Relaxed structures: P21/m HfTe3(001) on Fddd TiSi2(111)

2 cells of HfTe3(001) on 2 of TiSi2(111), with [100] along [01-1]; the film is strained by +0.7% and −3.7% in the plane and +1.5% along its normal. The learned potential PET-MAD placed the film on the substrate, for up to three pairs of terminations. DFT then relaxed up to 6 Å on each side of the interface, with the rest of the substrate held and the rest of the film rigid, and the same atoms of each slab alone.

The interface (8 Hf, 32 Si, 24 Te and 16 Ti atoms), relaxed in r2SCAN+rVV10:
80
Lattice="-3.557 4.729 0 -5.956 -4.729 0 0 0 48" pbc="T T F"
Si -7.118 -0.76 7.443
Si -2.362 -0.76 7.443
Si -5.821 -2.696 8.021
Si -4.622 2.034 8.021
Ti -4.694 -0.42 8.366
Ti -3.495 4.309 8.366
Ti -7.077 1.538 9.166
Ti -2.32 1.538 9.166
Si -7.031 -0.974 9.777
Si -2.275 -0.974 9.777
Si -5.867 -3.79 10.508
Si -4.668 0.939 10.508
Si -4.738 -1.561 10.78
Si -3.538 3.168 10.78
Si -7.139 0.414 11.754
Si -2.383 0.414 11.754
Ti -7.081 -2.147 12.064
Ti -5.882 2.582 12.064
Ti -4.715 -0.218 12.97
Ti -3.515 4.511 12.97
Si -4.694 -2.74 13.295
Si -3.495 1.989 13.295
Si -7.072 -0.826 14.224
Si -2.316 -0.826 14.224
Si -5.935 1.402 14.504
Si -1.179 1.402 14.504
Si -4.756 -1.414 15.433
Si -3.557 3.315 15.433
Ti -8.293 0.793 15.758
Ti -3.536 0.793 15.758
Ti -7.13 -2.021 16.694
Ti -5.93 2.713 16.694
Si -5.896 0.164 16.954
Si -1.135 0.17 16.967
Si -4.713 -2.561 17.961
Si -3.514 2.167 17.95
Si -8.34 -0.359 18.238
Si -3.585 -0.358 18.249
Si -5.933 1.501 18.947
Si -1.183 1.504 18.99
Ti -5.975 -0.988 19.581
Ti -4.776 3.737 19.564
Ti -8.287 0.931 20.481
Ti -3.484 0.917 20.489
Si -3.648 -1.503 20.628
Si -2.466 3.224 20.593
Si -5.832 1.425 21.289
Si -6.984 -3.181 21.39
Te -3.59 0.33 23.445
Te -8.468 0.508 23.468
Te -6.733 -1.859 23.786
Te -5.371 2.733 23.806
Hf -4.27 -1.927 25.291
Hf -1.294 0.443 25.311
Te -6.059 0.421 26.452
Te -3.087 2.788 26.465
Te -5.745 -3.12 27.493
Te -2.793 -0.731 27.496
Hf -7.545 -0.755 28.661
Hf -4.567 1.609 28.661
Te -5.168 -0.695 30.342
Te -2.19 1.669 30.342
Te -6.931 1.533 30.378
Te -3.953 3.897 30.378
Te -5.747 -3.092 33.782
Te -7.499 -0.858 33.829
Te -2.769 -0.728 33.782
Te -4.521 1.506 33.829
Hf -5.124 -0.801 35.506
Hf -2.146 1.563 35.506
Te -6.914 1.565 36.667
Te -3.936 3.929 36.667
Te -6.616 -1.982 37.718
Te -3.638 0.382 37.718
Hf -8.398 0.379 38.885
Hf -5.42 2.743 38.885
Te -4.23 -2.036 40.577
Te -1.252 0.329 40.577
Te -6.032 0.43 40.572
Te -3.054 2.794 40.572

The strained slab of P21/m HfTe3(001) alone (8 Hf and 24 Te atoms), relaxed in r2SCAN+rVV10:
32
Lattice="-3.557 4.729 0 -5.956 -4.729 0 0 0 30.24" pbc="T T F"
Te -6.631 -2.013 6.619
Te -3.653 0.352 6.619
Te -8.46 0.537 6.615
Te -5.482 2.901 6.616
Hf -4.277 -1.922 8.364
Hf -1.299 0.443 8.364
Te -6.057 0.445 9.492
Te -3.08 2.809 9.492
Te -5.766 -3.104 10.556
Te -2.788 -0.739 10.556
Hf -7.547 -0.737 11.698
Hf -4.569 1.627 11.698
Te -5.17 -0.677 13.379
Te -6.933 1.551 13.416
Te -2.192 1.687 13.379
Te -3.955 3.915 13.416
Te -5.749 -3.074 16.819
Te -2.771 -0.71 16.819
Te -7.5 -0.84 16.866
Te -4.522 1.524 16.866
Hf -5.125 -0.783 18.543
Hf -2.147 1.581 18.543
Te -6.916 1.583 19.705
Te -3.938 3.947 19.705
Te -6.618 -1.964 20.755
Te -3.64 0.4 20.755
Hf -8.399 0.397 21.922
Hf -5.421 2.761 21.922
Te -4.231 -2.018 23.614
Te -1.253 0.347 23.614
Te -6.034 0.448 23.61
Te -3.056 2.812 23.61
